Relaxed structures from a DFT study of the reaction O-H* + In(acac)3 → O-In(acac)2* + Hacac (first ligand exchange) on hydroxylated bixbyite In2O3(111), with 3.4 bridging OH per nm²

They can include metastable forms and reference structures, such as a clean host or a free molecule. Learned potentials proposed many of the starting structures, and made any amorphous part.

A slab (C10H25In49O82), relaxed in r2SCAN+rVV10 with the first 49 atoms held:
166
Lattice="14.3236 0 0 -7.1618 12.4046 0 0 0 30" pbc="T T F"
H 4.276 0.312 6.001
H 11.913 3.546 6
H 5.291 8.563 6
H 0.086 6.326 6.257
H -1.729 9.163 6.256
H 1.632 9.319 6.257
O 4.125 0.157 6.938
O 12.12 3.493 6.937
O 5.232 8.755 6.94
O -0.043 6.332 7.211
O 1.694 9.202 7.21
O -1.659 9.272 7.21
O 3.449 5.996 7.622
O -3.697 6.417 7.621
O 0.241 12.394 7.621
O 8.838 3.029 7.812
O 5.363 3.233 7.812
O 7.277 6.14 7.812
O 10.528 0.131 7.859
O 2.008 3.218 7.858
O 8.942 9.053 7.859
In -1.904 5.331 8.169
In 3.492 8.091 8.17
In -1.595 11.385 8.169
In 3.666 1.933 8.328
In 7.031 1.986 8.265
In 10.812 2.209 8.328
In 9.084 5.096 8.264
In 5.364 5.319 8.264
In 7 8.26 8.328
In -0.003 8.269 8.389
In 1.7 5.216 8.525
In -3.497 8.32 8.525
In 1.79 11.269 8.525
In 0.347 2.245 8.673
In -5.394 10.978 8.673
In 5.04 11.583 8.672
O 1.87 0.644 8.817
O 12.826 1.298 8.816
O 6.782 10.46 8.818
O -0.257 4.351 9.133
O 3.517 10.007 9.134
O -3.268 10.448 9.133
O 5.279 0.783 9.196
O 11.002 4.181 9.196
O 5.197 7.437 9.195
O -1.653 7.294 9.305
O 1.667 7.327 9.305
O -0.021 10.185 9.306
O 7.328 2.221 10.342
O 5.448 4.938 10.328
O 8.724 5.185 10.341
O 10.538 1.835 10.548
O 3.479 2.351 10.522
O 7.449 8.2 10.519
O 1.941 4.889 10.683
O -3.902 8.279 10.695
O 1.957 11.653 10.711
O 0.301 2.03 10.837
O -5.549 11.14 10.832
O 5.259 11.645 10.838
In 12.546 1.354 11.139
In 2.058 0.87 11.165
In 5.391 1.306 11.189
In 10.498 4.034 11.211
In 5.562 7.078 11.213
In 6.89 10.174 11.16
In 0.005 4.149 11.303
In -3.581 10.338 11.319
In 3.578 10.334 11.323
In 7.158 4.114 11.363
In 0.268 10.481 11.44
In 8.775 1.18 11.544
In 3.811 4.227 11.465
In 1.778 6.933 11.452
In 8.904 6.979 11.463
In -2.064 7.391 11.458
O -0.295 6.265 11.769
O 1.86 9.035 11.781
O -1.59 9.539 11.792
O -1.922 3.405 11.919
O 5.187 9.043 11.959
O -3.258 12.388 11.96
O 6.862 0.054 12.093
O 10.835 5.919 12.133
O 3.754 6.425 12.119
O 5.596 3.039 12.389
O 8.886 3.255 12.397
O 6.993 6.012 12.37
O 12.66 0.968 13.246
O 7.248 10.446 13.248
O 1.647 0.985 13.291
O 0.284 3.981 13.469
O 3.311 4.081 13.468
O 9.024 7.474 13.465
O -3.875 10.185 13.486
O 3.555 10.676 13.484
O 9.065 0.737 13.669
O 1.479 6.999 13.802
O -1.871 7.625 13.802
O 0.366 10.263 13.915
In -0.349 6.042 13.953
In 2.105 9.097 13.953
In -1.783 9.684 13.969
In -1.651 3.062 14.078
In -3.744 12.339 14.132
In 7.121 0.08 14.211
In 5.374 9.474 14.151
In 7.162 12.376 14.178
In 3.482 6.072 14.318
In 10.649 6.342 14.329
In 10.977 0.186 14.447
In 7.279 6.293 14.437
In 1.867 2.933 14.484
In 8.95 2.951 14.48
In 5.184 3.196 14.455
In 8.741 9.296 14.462
O 3.792 8.144 14.736
O -2.001 5.063 14.779
O -1.853 11.617 14.794
O 7.006 2.138 14.902
O 8.944 5.043 14.902
O 5.455 5.255 14.908
O 3.656 1.846 15.043
O 10.901 2.323 14.966
O 6.907 8.285 15.031
O 0.004 1.957 15.328
O 5.59 11.411 15.265
O -5.482 11.398 15.379
O 2.166 4.802 15.698
O -4.113 8.118 15.707
H -0.298 1.814 16.249
H -5.678 11.503 16.324
O 3.24 12.037 16.475
H 2.345 4.765 16.642
H -4.306 7.951 16.634
H 9.994 0.365 16.949
H 11.867 3.678 16.905
H 5.232 6.706 16.879
In 5.182 11.49 17.316
O 12.919 1.198 17.542
O 4.828 9.402 17.493
H -0.861 3.691 17.644
C -1.915 3.483 17.838
H -4.569 10.124 17.83
O 7.246 11.034 17.833
C 5.092 7.108 17.89
C 5.625 8.507 17.91
H 4.022 7.12 18.096
C 12.221 2.045 18.202
C 7.673 9.904 18.27
C 6.946 8.721 18.351
H -2.288 4.16 18.605
H 5.613 6.455 18.588
H 7.474 7.851 18.719
C -5.207 9.905 18.693
H -4.898 8.956 19.127
C 11.314 1.71 19.217
O 4.443 11.752 19.312
H -5.046 10.706 19.416
C 11.098 0.43 19.748
H 10.8 2.532 19.695
H 2.227 12.01 20.702
C 10.211 0.279 20.951
H 9.814 1.227 21.305
H 3.619 12.204 21.749

A slab (C10H25In49O82), relaxed in r2SCAN+rVV10 with the first 49 atoms held:
166
Lattice="14.3236 0 0 -7.1618 12.4046 0 0 0 30" pbc="T T F"
H 4.276 0.312 6.001
H 11.913 3.546 6
H 5.291 8.563 6
H 0.086 6.326 6.257
H -1.729 9.163 6.256
H 1.632 9.319 6.257
O 4.125 0.157 6.938
O 12.12 3.493 6.937
O 5.232 8.755 6.94
O -0.043 6.332 7.211
O 1.694 9.202 7.21
O -1.659 9.272 7.21
O 3.449 5.996 7.622
O -3.697 6.417 7.621
O 0.241 12.394 7.621
O 8.838 3.029 7.812
O 5.363 3.233 7.812
O 7.277 6.14 7.812
O 10.528 0.131 7.859
O 2.008 3.218 7.858
O 8.942 9.053 7.859
In -1.904 5.331 8.169
In 3.492 8.091 8.17
In -1.595 11.385 8.169
In 3.666 1.933 8.328
In 7.031 1.986 8.265
In 10.812 2.209 8.328
In 9.084 5.096 8.264
In 5.364 5.319 8.264
In 7 8.26 8.328
In -0.003 8.269 8.389
In 1.7 5.216 8.525
In -3.497 8.32 8.525
In 1.79 11.269 8.525
In 0.347 2.245 8.673
In -5.394 10.978 8.673
In 5.04 11.583 8.672
O 1.87 0.644 8.817
O 12.826 1.298 8.816
O 6.782 10.46 8.818
O -0.257 4.351 9.133
O 3.517 10.007 9.134
O -3.268 10.448 9.133
O 5.279 0.783 9.196
O 11.002 4.181 9.196
O 5.197 7.437 9.195
O -1.653 7.294 9.305
O 1.667 7.327 9.305
O -0.021 10.185 9.306
O 7.327 2.221 10.342
O 5.448 4.938 10.328
O 8.724 5.185 10.34
O 10.538 1.835 10.548
O 3.478 2.351 10.523
O 7.449 8.2 10.519
O 1.941 4.889 10.683
O -3.901 8.279 10.695
O 1.957 11.653 10.711
O 0.301 2.029 10.837
O -5.549 11.139 10.833
O 5.26 11.645 10.838
In 12.546 1.354 11.139
In 2.057 0.869 11.166
In 5.39 1.306 11.189
In 10.498 4.035 11.211
In 5.561 7.078 11.213
In 6.89 10.174 11.161
In 0.005 4.149 11.304
In -3.581 10.337 11.319
In 3.578 10.334 11.323
In 7.158 4.114 11.363
In 0.268 10.481 11.439
In 8.775 1.181 11.544
In 3.81 4.227 11.465
In 1.777 6.933 11.453
In 8.903 6.979 11.462
In -2.064 7.391 11.458
O -0.295 6.266 11.77
O 1.86 9.035 11.781
O -1.59 9.539 11.791
O -1.922 3.406 11.919
O 5.187 9.043 11.959
O -3.259 12.387 11.96
O 6.862 0.055 12.093
O 10.835 5.92 12.133
O 3.754 6.425 12.12
O 5.596 3.038 12.389
O 8.885 3.256 12.397
O 6.992 6.012 12.369
O 12.66 0.969 13.245
O 7.247 10.446 13.249
O 1.646 0.984 13.292
O 0.284 3.981 13.469
O 3.311 4.081 13.469
O 9.022 7.474 13.463
O -3.874 10.183 13.487
O 3.554 10.677 13.484
O 9.065 0.738 13.668
O 1.478 6.999 13.803
O -1.872 7.626 13.804
O 0.367 10.264 13.914
In -0.349 6.043 13.954
In 2.105 9.096 13.952
In -1.78 9.685 13.968
In -1.651 3.063 14.078
In -3.744 12.338 14.133
In 7.121 0.081 14.211
In 5.373 9.474 14.153
In 7.162 12.376 14.179
In 3.482 6.071 14.319
In 10.648 6.344 14.329
In 10.977 0.186 14.446
In 7.278 6.293 14.436
In 1.867 2.933 14.484
In 8.95 2.952 14.48
In 5.183 3.195 14.456
In 8.74 9.295 14.46
O 3.792 8.143 14.736
O -2.002 5.063 14.778
O -1.852 11.618 14.794
O 7.006 2.138 14.902
O 8.942 5.043 14.901
O 5.455 5.254 14.909
O 3.656 1.845 15.043
O 10.9 2.324 14.966
O 6.907 8.285 15.032
O 0.004 1.957 15.328
O 5.588 11.412 15.265
O -5.481 11.395 15.38
O 2.167 4.801 15.699
O -4.12 8.111 15.711
H -0.298 1.814 16.25
H -5.672 11.497 16.326
O 3.238 12.045 16.476
H 2.345 4.766 16.643
H -4.342 7.924 16.629
H 10 0.381 16.945
H 11.878 3.683 16.911
H 5.245 6.693 16.887
In 5.177 11.492 17.316
O 12.923 1.198 17.545
O 4.811 9.406 17.484
H -0.849 3.688 17.65
C -1.904 3.484 17.843
H -4.589 10.026 17.806
O 7.238 11.022 17.831
C 5.062 7.11 17.885
C 5.599 8.507 17.91
H 3.984 7.127 18.043
C 12.227 2.046 18.206
C 7.655 9.891 18.275
C 6.917 8.715 18.364
H -2.274 4.16 18.612
H 5.551 6.465 18.614
H 7.436 7.844 18.741
C -5.222 9.879 18.688
C 11.319 1.713 19.22
H -4.934 8.949 19.174
O 4.439 11.754 19.312
H -5.029 10.718 19.359
C 11.097 0.432 19.748
H 10.807 2.535 19.699
H 2.217 12.022 20.694
C 10.207 0.282 20.949
H 9.817 1.231 21.308
H 3.609 12.197 21.746

A slab (C10H25In49O82), relaxed in r2SCAN+rVV10 with the first 49 atoms held:
166
Lattice="14.3236 0 0 -7.1618 12.4046 0 0 0 30" pbc="T T F"
H 4.276 0.312 6.001
H 11.913 3.546 6
H 5.291 8.563 6
H 0.086 6.326 6.257
H -1.729 9.163 6.256
H 1.632 9.319 6.257
O 4.125 0.157 6.938
O 12.12 3.493 6.937
O 5.232 8.755 6.94
O -0.043 6.332 7.211
O 1.694 9.202 7.21
O -1.659 9.272 7.21
O 3.449 5.996 7.622
O -3.696 6.416 7.621
O 0.241 12.394 7.621
O 8.838 3.029 7.812
O 5.363 3.233 7.812
O 7.277 6.14 7.812
O 10.528 0.13 7.859
O 2.008 3.218 7.858
O 8.942 9.052 7.859
In -1.904 5.331 8.169
In 3.492 8.091 8.17
In -1.595 11.385 8.169
In 3.666 1.933 8.328
In 7.031 1.986 8.265
In 10.812 2.209 8.328
In 9.084 5.096 8.264
In 5.364 5.319 8.264
In 7 8.26 8.328
In -0.003 8.269 8.389
In 1.7 5.216 8.525
In -3.497 8.32 8.525
In 1.79 11.269 8.525
In 0.347 2.245 8.673
In -5.394 10.978 8.673
In 5.04 11.583 8.672
O 1.87 0.644 8.817
O 12.826 1.298 8.816
O 6.782 10.46 8.818
O -0.257 4.351 9.133
O 3.517 10.007 9.134
O -3.268 10.448 9.133
O 5.279 0.783 9.196
O 11.002 4.181 9.196
O 5.198 7.437 9.195
O -1.653 7.294 9.305
O 1.667 7.327 9.305
O -0.021 10.185 9.306
O 7.328 2.221 10.342
O 5.448 4.938 10.328
O 8.724 5.186 10.34
O 10.539 1.835 10.548
O 3.478 2.351 10.523
O 7.449 8.201 10.519
O 1.942 4.889 10.683
O -3.902 8.279 10.695
O 1.956 11.653 10.711
O 0.301 2.03 10.837
O -5.549 11.14 10.833
O 5.259 11.645 10.838
In 12.546 1.354 11.139
In 2.057 0.869 11.166
In 5.39 1.306 11.19
In 10.499 4.035 11.211
In 5.562 7.079 11.213
In 6.89 10.175 11.161
In 0.006 4.149 11.303
In -3.581 10.338 11.319
In 3.578 10.334 11.322
In 7.158 4.114 11.362
In 0.268 10.481 11.441
In 8.775 1.181 11.544
In 3.811 4.227 11.465
In 1.778 6.933 11.452
In 8.903 6.979 11.463
In -2.063 7.391 11.458
O -0.294 6.265 11.768
O 1.86 9.035 11.78
O -1.591 9.54 11.791
O -1.921 3.406 11.919
O 5.187 9.044 11.959
O -3.259 12.388 11.96
O 6.861 0.055 12.093
O 10.835 5.92 12.133
O 3.755 6.425 12.12
O 5.597 3.039 12.389
O 8.885 3.257 12.396
O 6.993 6.012 12.37
O 12.661 0.968 13.245
O 7.247 10.447 13.25
O 1.646 0.984 13.294
O 0.285 3.981 13.469
O 3.312 4.081 13.469
O 9.024 7.473 13.464
O -3.876 10.184 13.487
O 3.554 10.677 13.483
O 9.065 0.738 13.667
O 1.479 6.999 13.802
O -1.869 7.625 13.801
O 0.366 10.263 13.912
In -0.348 6.042 13.953
In 2.105 9.097 13.952
In -1.783 9.684 13.969
In -1.65 3.062 14.076
In -3.744 12.339 14.133
In 7.121 0.08 14.21
In 5.373 9.475 14.152
In 7.161 12.376 14.181
In 3.484 6.072 14.319
In 10.65 6.341 14.329
In 10.976 0.187 14.444
In 7.28 6.294 14.437
In 1.867 2.933 14.484
In 8.949 2.952 14.479
In 5.184 3.195 14.455
In 8.74 9.296 14.461
O 3.792 8.144 14.735
O -2 5.063 14.778
O -1.853 11.617 14.794
O 7.006 2.137 14.902
O 8.944 5.042 14.902
O 5.457 5.254 14.909
O 3.656 1.846 15.043
O 10.9 2.324 14.963
O 6.907 8.285 15.03
O 0.003 1.957 15.329
O 5.587 11.412 15.267
O -5.482 11.395 15.382
O 2.167 4.802 15.699
O -4.109 8.113 15.703
H -0.303 1.818 16.25
H -5.674 11.496 16.328
O 3.233 12.047 16.473
H 2.345 4.767 16.643
H -4.29 7.945 16.633
H 9.995 0.384 16.941
H 11.868 3.662 16.883
H 5.244 6.667 16.895
In 5.17 11.494 17.317
O 12.91 1.201 17.545
O 4.785 9.41 17.481
H -0.88 3.705 17.663
C -1.936 3.484 17.832
H -4.607 10.065 17.828
O 7.225 11.009 17.839
C 5.018 7.11 17.873
C 5.567 8.502 17.898
H 3.934 7.141 17.982
C 12.209 2.047 18.204
C 6.89 8.697 18.345
C 7.634 9.869 18.269
H -2.338 4.163 18.581
H 5.465 6.477 18.639
H 7.405 7.818 18.709
C -5.245 9.847 18.69
H -4.949 8.889 19.115
C 11.307 1.712 19.222
O 4.437 11.755 19.316
H -5.071 10.639 19.421
H 10.793 2.532 19.703
C 11.095 0.431 19.755
H 2.221 12.025 20.718
C 10.216 0.281 20.965
H 9.834 1.231 21.332
H 3.625 12.192 21.754

A slab (C10H25In49O82), relaxed in r2SCAN+rVV10 with the first 49 atoms held:
166
Lattice="14.3236 0 0 -7.1618 12.4046 0 0 0 30" pbc="T T F"
H 4.276 0.312 6.001
H 11.913 3.546 6
H 5.291 8.563 6
H 0.086 6.326 6.257
H -1.729 9.163 6.256
H 1.632 9.319 6.257
O 4.125 0.157 6.938
O 12.12 3.493 6.937
O 5.232 8.755 6.94
O -0.043 6.332 7.211
O 1.694 9.202 7.21
O -1.659 9.272 7.21
O 3.449 5.996 7.622
O -3.697 6.417 7.621
O 0.241 12.394 7.621
O 8.838 3.029 7.812
O 5.363 3.233 7.812
O 7.277 6.14 7.812
O 10.528 0.131 7.859
O 2.008 3.218 7.858
O 8.942 9.053 7.859
In -1.904 5.331 8.169
In 3.492 8.091 8.17
In -1.595 11.385 8.169
In 3.666 1.933 8.328
In 7.031 1.986 8.265
In 10.812 2.209 8.328
In 9.084 5.096 8.264
In 5.364 5.319 8.264
In 7 8.26 8.328
In -0.003 8.269 8.389
In 1.7 5.216 8.525
In -3.497 8.32 8.525
In 1.79 11.269 8.525
In 0.347 2.245 8.673
In -5.394 10.978 8.673
In 5.04 11.583 8.672
O 1.87 0.644 8.817
O 12.826 1.298 8.816
O 6.782 10.46 8.818
O -0.257 4.351 9.133
O 3.517 10.007 9.134
O -3.268 10.448 9.133
O 5.279 0.783 9.196
O 11.002 4.181 9.196
O 5.197 7.437 9.195
O -1.653 7.294 9.305
O 1.667 7.327 9.305
O -0.021 10.185 9.306
O 7.314 2.245 10.328
O 5.452 4.945 10.327
O 8.717 5.216 10.327
O 10.551 1.846 10.525
O 3.48 2.339 10.524
O 7.45 8.216 10.525
O 1.939 4.881 10.689
O -3.909 8.279 10.69
O 1.959 11.643 10.69
O 0.291 2.023 10.85
O -5.561 11.14 10.849
O 5.263 11.648 10.846
In 2.055 0.873 11.173
In 5.421 1.274 11.209
In 12.535 1.344 11.171
In 10.5 4.052 11.205
In 5.564 7.072 11.205
In 6.887 10.186 11.167
In 0.001 4.14 11.312
In -3.583 10.333 11.314
In 3.574 10.333 11.311
In 7.161 4.135 11.365
In 8.76 1.198 11.46
In 3.82 4.212 11.453
In 1.785 6.924 11.452
In 8.901 6.989 11.466
In -2.062 7.395 11.454
In 0.267 10.484 11.458
O -0.295 6.255 11.776
O 1.891 9.017 11.774
O -1.61 9.53 11.771
O -1.932 3.393 11.944
O 5.2 9.038 11.941
O -3.266 12.384 11.95
O 6.883 0.043 12.14
O 10.84 5.933 12.138
O 3.763 6.417 12.122
O 5.6 3.038 12.372
O 8.886 3.347 12.378
O 6.988 6.032 12.381
O 12.644 0.947 13.313
O 1.646 0.975 13.319
O 7.18 10.487 13.319
O 9.141 0.882 13.457
O 0.267 3.955 13.497
O 3.327 4.064 13.455
O 9.014 7.488 13.47
O -3.885 10.199 13.493
O 3.609 10.657 13.474
O 1.494 6.959 13.822
O -1.874 7.625 13.809
O 0.359 10.176 13.797
In -0.36 6.04 13.95
In 2.11 9.084 13.955
In -1.771 9.695 13.952
In -1.694 3.055 14.098
In 5.366 9.432 14.103
In -3.671 12.343 14.114
In 14.309 0.002 14.227
In 3.5 6.041 14.307
In 10.646 6.344 14.329
In 0.198 12.394 14.344
In 5.241 3.154 14.444
In 10.818 0.168 14.477
In 1.893 2.927 14.458
In 8.96 2.952 14.45
In 7.278 6.287 14.451
In 8.748 9.3 14.472
O 3.807 8.131 14.729
O -2.007 5.056 14.79
O -1.778 11.619 14.767
O 7.053 2.12 14.898
O 8.954 5.053 14.907
O 5.463 5.229 14.911
O 3.676 1.839 15.047
O 10.896 2.284 15.048
O 6.904 8.299 15.06
O 0.029 1.943 15.404
O -5.5 11.404 15.406
O 5.441 11.464 15.406
O 1.923 11.893 15.646
O -4.109 8.128 15.709
O 2.223 4.743 15.758
H -0.118 1.946 16.355
H -1.061 8.078 16.426
H 5.402 11.411 16.371
H -5.437 11.511 16.361
H 2.645 4.536 16.598
H -4.257 7.977 16.647
H -0.226 6.626 17.043
H 5.304 7.966 17.004
H 11.947 2.552 17.07
H 2.023 6.808 17.116
C -0.446 7.676 17.239
C 2.039 7.868 17.333
H 4.305 6.544 17.358
C 0.797 8.503 17.411
In 2.095 11.251 17.529
C 4.51 7.574 17.645
C 3.3 8.449 17.555
O 0.593 9.744 17.648
O 3.519 9.695 17.747
O 10.964 0.129 17.957
C 12 2.236 18.12
H -1.054 7.752 18.143
C 10.823 1.337 18.34
H 12.92 1.674 18.29
H 4.871 7.593 18.678
H 11.98 3.121 18.753
C 9.664 1.881 18.916
O 1.077 12.37 18.987
C 8.483 1.202 19.22
H 6.509 1.963 19.213
H 9.701 2.93 19.175
C 7.363 1.936 19.894
H 7.635 2.952 20.172
H 7.049 1.378 20.777
